Relaxed structures from a DFT study of these cases:
- a 2-atom Ag cluster on bare NiAl(110)
- a single Ag adatom on bare NiAl(110)
- a 3-atom Ag cluster on bare NiAl(110)
- a 4-atom Ag cluster on bare NiAl(110)

They can include metastable forms and reference structures, such as a clean host or a free molecule. Learned potentials proposed many of the starting structures, and made any amorphous part.

A slab (Ag4Al32Ni32), relaxed in r2SCAN+rVV10 with the first 32 atoms held:
68
Lattice="11.4299 0 0 -5.7149 8.0822 0 0 0 24.6" pbc="T T F"
Al 1.429 0 2
Al 4.286 0 2
Al 7.144 0 2
Al 10.001 0 2
Ni 0 2.021 2
Ni 2.858 2.021 2
Ni 5.715 2.021 2
Ni 8.572 2.021 2
Al -1.429 4.041 2
Al 1.429 4.041 2
Al 4.286 4.041 2
Al 7.144 4.041 2
Ni -2.858 6.062 2
Ni 0 6.062 2
Ni 2.858 6.062 2
Ni 5.715 6.062 2
Ni 0 0 4.021
Ni 2.858 0 4.021
Ni 5.715 0 4.021
Ni 8.572 0 4.021
Al -1.429 2.021 4.021
Al 1.429 2.021 4.021
Al 4.286 2.021 4.021
Al 7.144 2.021 4.021
Ni -2.858 4.041 4.021
Ni 0 4.041 4.021
Ni 2.858 4.041 4.021
Ni 5.715 4.041 4.021
Al -4.286 6.062 4.021
Al -1.429 6.062 4.021
Al 1.429 6.062 4.021
Al 4.286 6.062 4.021
Ni 0.004 2.02 6.001
Ni 2.828 2.03 6.007
Ni 8.595 2.013 6.031
Al -1.419 4.046 6.023
Al 4.274 4.046 6.032
Al 7.16 4.038 6.038
Al 1.407 4.052 6.016
Ni 5.724 6.046 6.039
Ni -2.854 6.061 6.024
Ni -0.009 6.085 6.032
Ni 2.854 6.072 6.029
Al -4.286 8.077 6.03
Al 4.315 8.075 6.008
Al 4.283 0.01 6.054
Al 7.131 0.006 6.055
Ni 5.717 2.032 6.088
Ni 8.671 0.019 7.9
Ni -0.012 4.046 7.942
Ni 2.777 4.045 7.925
Ni 5.714 4.04 7.937
Ni -5.698 8.075 7.944
Ni 5.67 0.01 8.036
Ni -2.789 4.048 7.953
Ni -2.898 8.077 7.956
Al -1.392 2.026 8.142
Al 1.399 2.02 8.137
Al 4.185 2.02 8.057
Al 7.213 2.008 8.1
Al 1.42 6.038 8.099
Al -4.272 6.071 8.141
Al -1.436 6.065 8.14
Al 4.274 6.083 8.13
Ag 7.135 3.945 10.069
Ag 4.227 4.094 10.054
Ag 1.702 7.801 10.052
Ag 5.513 1.635 10.23

A slab (Ag4Al32Ni32), relaxed in RPBE with the first 32 atoms held:
68
Lattice="11.4299 0 0 -5.7149 8.0822 0 0 0 24.6" pbc="T T F"
Al 1.429 0 2
Al 4.286 0 2
Al 7.144 0 2
Al 10.001 0 2
Ni 0 2.021 2
Ni 2.858 2.021 2
Ni 5.715 2.021 2
Ni 8.572 2.021 2
Al -1.429 4.041 2
Al 1.429 4.041 2
Al 4.286 4.041 2
Al 7.144 4.041 2
Ni -2.858 6.062 2
Ni 0 6.062 2
Ni 2.858 6.062 2
Ni 5.715 6.062 2
Ni 0 0 4.021
Ni 2.858 0 4.021
Ni 5.715 0 4.021
Ni 8.572 0 4.021
Al -1.429 2.021 4.021
Al 1.429 2.021 4.021
Al 4.286 2.021 4.021
Al 7.144 2.021 4.021
Ni -2.858 4.041 4.021
Ni 0 4.041 4.021
Ni 2.858 4.041 4.021
Ni 5.715 4.041 4.021
Al -4.286 6.062 4.021
Al -1.429 6.062 4.021
Al 1.429 6.062 4.021
Al 4.286 6.062 4.021
Al 1.415 0.002 6.108
Al 4.3 0.002 6.108
Ni -0.028 2.021 6.096
Ni 5.743 2.021 6.096
Ni 8.572 2.021 6.069
Al 1.416 4.039 6.109
Al 4.299 4.039 6.109
Al -1.444 4.05 6.106
Al 7.159 4.05 6.106
Ni 2.857 6.037 6.107
Ni -2.857 6.087 6.107
Ni 0 6.062 6.103
Ni 5.715 6.062 6.103
Al 1.444 8.073 6.105
Al 4.271 8.073 6.106
Ni 2.857 2.021 6.156
Ni -2.857 4.052 8.108
Ni -0.066 4.051 8.095
Ni 2.857 4.051 8.098
Ni 5.78 4.051 8.096
Ni -2.857 8.072 8.097
Ni 0.066 8.072 8.095
Ni 2.858 8.072 8.108
Ni 5.649 8.072 8.095
Al 1.379 2.021 8.195
Al 4.336 2.021 8.195
Al 7.173 2.021 8.303
Al 9.972 2.021 8.303
Al -1.424 6.064 8.29
Al 1.424 6.06 8.29
Al 4.29 6.06 8.29
Al 7.139 6.064 8.29
Ag 1.392 0.304 10.298
Ag 4.324 0.3 10.298
Ag 1.389 3.738 10.299
Ag 4.323 3.736 10.299

A slab (Ag4Al32Ni32), relaxed in RPBE with the first 32 atoms held:
68
Lattice="11.4299 0 0 -5.7149 8.0822 0 0 0 24.6" pbc="T T F"
Al 1.429 0 2
Al 4.286 0 2
Al 7.144 0 2
Al 10.001 0 2
Ni 0 2.021 2
Ni 2.858 2.021 2
Ni 5.715 2.021 2
Ni 8.572 2.021 2
Al -1.429 4.041 2
Al 1.429 4.041 2
Al 4.286 4.041 2
Al 7.144 4.041 2
Ni -2.858 6.062 2
Ni 0 6.062 2
Ni 2.858 6.062 2
Ni 5.715 6.062 2
Ni 0 0 4.021
Ni 2.858 0 4.021
Ni 5.715 0 4.021
Ni 8.572 0 4.021
Al -1.429 2.021 4.021
Al 1.429 2.021 4.021
Al 4.286 2.021 4.021
Al 7.144 2.021 4.021
Ni -2.858 4.041 4.021
Ni 0 4.041 4.021
Ni 2.858 4.041 4.021
Ni 5.715 4.041 4.021
Al -4.286 6.062 4.021
Al -1.429 6.062 4.021
Al 1.429 6.062 4.021
Al 4.286 6.062 4.021
Al 1.448 0.011 6.102
Al 4.299 0.015 6.112
Al 7.131 0.015 6.112
Al 9.982 0.011 6.102
Ni 0 2.019 6.096
Ni 2.861 2.029 6.094
Ni 8.568 2.029 6.094
Ni 5.715 2.056 6.091
Al -1.426 4.045 6.117
Al 1.426 4.045 6.117
Al 4.284 4.059 6.117
Al 7.146 4.059 6.117
Ni -2.841 6.074 6.086
Ni 0 6.066 6.069
Ni 2.841 6.074 6.086
Ni 5.715 6.087 6.113
Ni 0 0.043 8.04
Ni 2.902 0.025 8.103
Ni 5.715 0.018 8.105
Ni 8.528 0.025 8.103
Ni 5.715 4.037 8.117
Ni -2.835 4.05 8.101
Ni 0 4.05 8.103
Ni 2.835 4.05 8.101
Al -4.25 6.066 8.234
Al 4.25 6.066 8.233
Al -1.44 2.039 8.306
Al 1.44 2.039 8.305
Al 4.292 2.038 8.287
Al 7.138 2.038 8.286
Al -1.413 6.076 8.289
Al 1.413 6.076 8.289
Ag -4.253 7.956 10.338
Ag 4.253 7.959 10.339
Ag 5.715 5.326 10.436
Ag 5.714 7.101 12.612
